Relaxed structures: I4/mcm Co2B(101) on P4/nmm LaCuOSe(102)

3 cells of Co2B(101) on 1 of LaCuOSe(102), with [1-1-1] along [010]; the film is strained by +3.7% and −3.0% in the plane and −0.4% along its normal. The learned potential PET-MAD placed the film on the substrate, for up to three pairs of terminations. DFT then relaxed up to 6 Å on each side of the interface, with the rest of the substrate held and the rest of the film rigid, and the same atoms of each slab alone.

The interface (21 B, 42 Co, 14 Cu, 14 La, 14 O and 14 Se atoms), relaxed in r2SCAN+rVV10:
119
Lattice="4.0426 0 0 0 11.9122 0 0 0 44.8" pbc="T T F"
O 0 1.399 6.908
Se 4.042 9.895 7.266
Cu 0.002 7.51 7.426
La 4.041 3.62 7.585
La 2.017 0.488 7.657
Se 2.021 6.237 7.664
O 2.021 2.746 8.352
Cu 2.023 8.868 8.352
Cu 0.005 10.063 9.731
O 4.042 4.103 9.835
Se 0.002 0.611 10.291
La 4.042 6.408 10.458
La 2.019 3.207 10.705
Se 2.024 8.999 10.816
O 2.022 5.494 11.289
Cu 2.024 11.438 11.269
Cu 0 0.937 12.766
O 0 6.893 12.766
Se 0 3.389 13.252
La 0 9.172 13.412
La 2.021 5.986 13.605
Se 2.021 11.77 13.764
Cu 2.021 2.309 14.25
O 2.021 8.265 14.25
Cu 0 3.681 15.735
O 0 9.637 15.735
Se 0 6.133 16.221
La 0 0.004 16.381
La 2.021 8.729 16.573
Se 2.021 2.601 16.733
Cu 2.021 5.053 17.219
O 2.021 11.009 17.219
O 0 0.469 18.704
Cu 0 6.425 18.704
Se 0 8.876 19.19
La 0 2.748 19.349
La 2.021 11.473 19.542
Se 2.021 5.345 19.701
O 2.021 1.84 20.188
Cu 2.021 7.797 20.188
O 0.001 3.202 21.67
Cu 4.009 9.161 21.655
Se 0.033 11.636 22.143
La 4.024 5.502 22.277
La 2.031 2.305 22.518
Se 1.987 8.077 22.672
Cu 2.047 10.489 22.929
O 2.005 4.591 23.074
Cu 0.249 0.071 24.626
O 3.997 5.958 24.601
Se 0.073 2.495 25.163
La 3.959 8.234 25.32
La 2 4.996 25.395
Se 2.249 10.914 25.463
O 1.909 7.342 25.978
Cu 2.918 1.083 26.705
Co 0.275 2.927 27.721
Co 1.676 7 27.827
Co 2.828 10.689 27.79
B 2.256 2.522 28.108
Co 1.011 0.492 28.237
B 3.658 6.403 28.183
B 0.81 10.275 28.167
Co 2.462 4.573 28.35
Co 3.753 8.493 28.39
Co 3.088 1.059 29.345
Co 0.483 5.049 29.372
Co 1.764 9.017 29.433
B 3.344 3.163 29.558
B 0.661 7.154 29.618
B 1.927 11.117 29.582
Co 1.292 2.696 29.903
Co 3.941 10.654 29.938
Co 2.658 6.66 29.962
Co 1.141 0.583 30.969
Co 2.503 4.54 30.982
Co 3.838 8.536 31.004
B 3.15 0.134 31.267
B 0.47 4.078 31.261
B 1.801 8.05 31.28
Co 3.364 2.224 31.479
Co 0.67 6.187 31.509
Co 2.008 10.177 31.517
Co 1.398 2.801 32.595
Co 2.746 6.772 32.595
Co 0.051 10.743 32.595
B 0.253 0.954 32.855
B 1.601 4.925 32.855
B 2.948 8.896 32.855
Co 2.242 0.445 33.116
Co 3.59 4.416 33.116
Co 0.895 8.386 33.116
Co 3.458 2.312 34.194
Co 0.763 6.282 34.194
Co 2.11 10.253 34.194
B 1.404 1.802 34.455
B 2.752 5.773 34.455
B 0.057 9.744 34.455
Co 1.607 3.926 34.716
Co 2.954 7.897 34.716
Co 0.259 11.868 34.716
Co 2.354 0.527 35.793
Co 3.701 4.498 35.793
Co 1.006 8.468 35.793
B 2.556 2.651 36.054
B 3.903 6.621 36.054
B 1.208 10.592 36.054
Co 0.502 2.141 36.315
Co 1.85 6.112 36.315
Co 3.197 10.083 36.315
Co 0.37 0.037 37.393
Co 1.718 4.008 37.393
Co 3.065 7.979 37.393
B 3.707 3.499 37.654
B 1.012 7.469 37.654
B 2.36 11.44 37.654
Co 2.562 1.652 37.914
Co 3.909 5.622 37.914
Co 1.214 9.593 37.914

The strained slab of I4/mcm Co2B(101) alone (21 B and 42 Co atoms), relaxed in r2SCAN+rVV10:
63
Lattice="4.0426 0 0 0 11.9122 0 0 0 24" pbc="T T F"
Co 0.247 2.842 6.988
Co 1.595 6.815 6.988
Co 2.942 10.786 6.988
B 2.276 2.435 7.28
B 3.623 6.405 7.28
B 0.928 10.375 7.28
Co 1.078 0.545 7.41
Co 2.425 4.516 7.41
Co 3.772 8.486 7.41
Co 3.135 1.055 8.509
Co 0.439 5.026 8.51
Co 1.786 8.997 8.51
B 3.33 3.186 8.755
B 0.635 7.156 8.755
B 1.982 11.126 8.755
Co 1.31 2.689 9.096
Co 2.658 6.66 9.096
Co 4.005 10.631 9.097
Co 1.155 0.584 10.125
Co 2.502 4.554 10.125
Co 3.85 8.525 10.125
B 3.162 0.105 10.409
B 0.467 4.076 10.409
B 1.814 8.046 10.408
Co 3.372 2.216 10.645
Co 0.677 6.187 10.646
Co 2.025 10.157 10.646
Co 1.411 2.794 11.739
Co 2.759 6.764 11.739
Co 0.064 10.735 11.739
B 0.266 0.947 12
B 1.613 4.918 12
B 2.961 8.888 12
Co 2.255 0.437 12.261
Co 3.603 4.408 12.261
Co 0.908 8.379 12.261
Co 3.471 2.304 13.338
Co 0.776 6.275 13.338
Co 2.123 10.246 13.338
B 1.417 1.795 13.599
B 2.765 5.766 13.599
B 0.07 9.736 13.599
Co 1.62 3.919 13.86
Co 2.967 7.889 13.86
Co 0.272 11.86 13.86
Co 2.366 0.519 14.938
Co 3.714 4.49 14.938
Co 1.019 8.461 14.938
B 2.569 2.643 15.199
B 3.916 6.614 15.199
B 1.221 10.585 15.199
Co 0.515 2.134 15.459
Co 1.863 6.104 15.459
Co 3.21 10.075 15.459
Co 0.383 0.03 16.537
Co 1.731 4 16.537
Co 3.078 7.971 16.537
B 3.72 3.491 16.798
B 1.025 7.462 16.798
B 2.373 11.433 16.798
Co 2.575 1.644 17.059
Co 3.922 5.615 17.059
Co 1.227 9.586 17.059
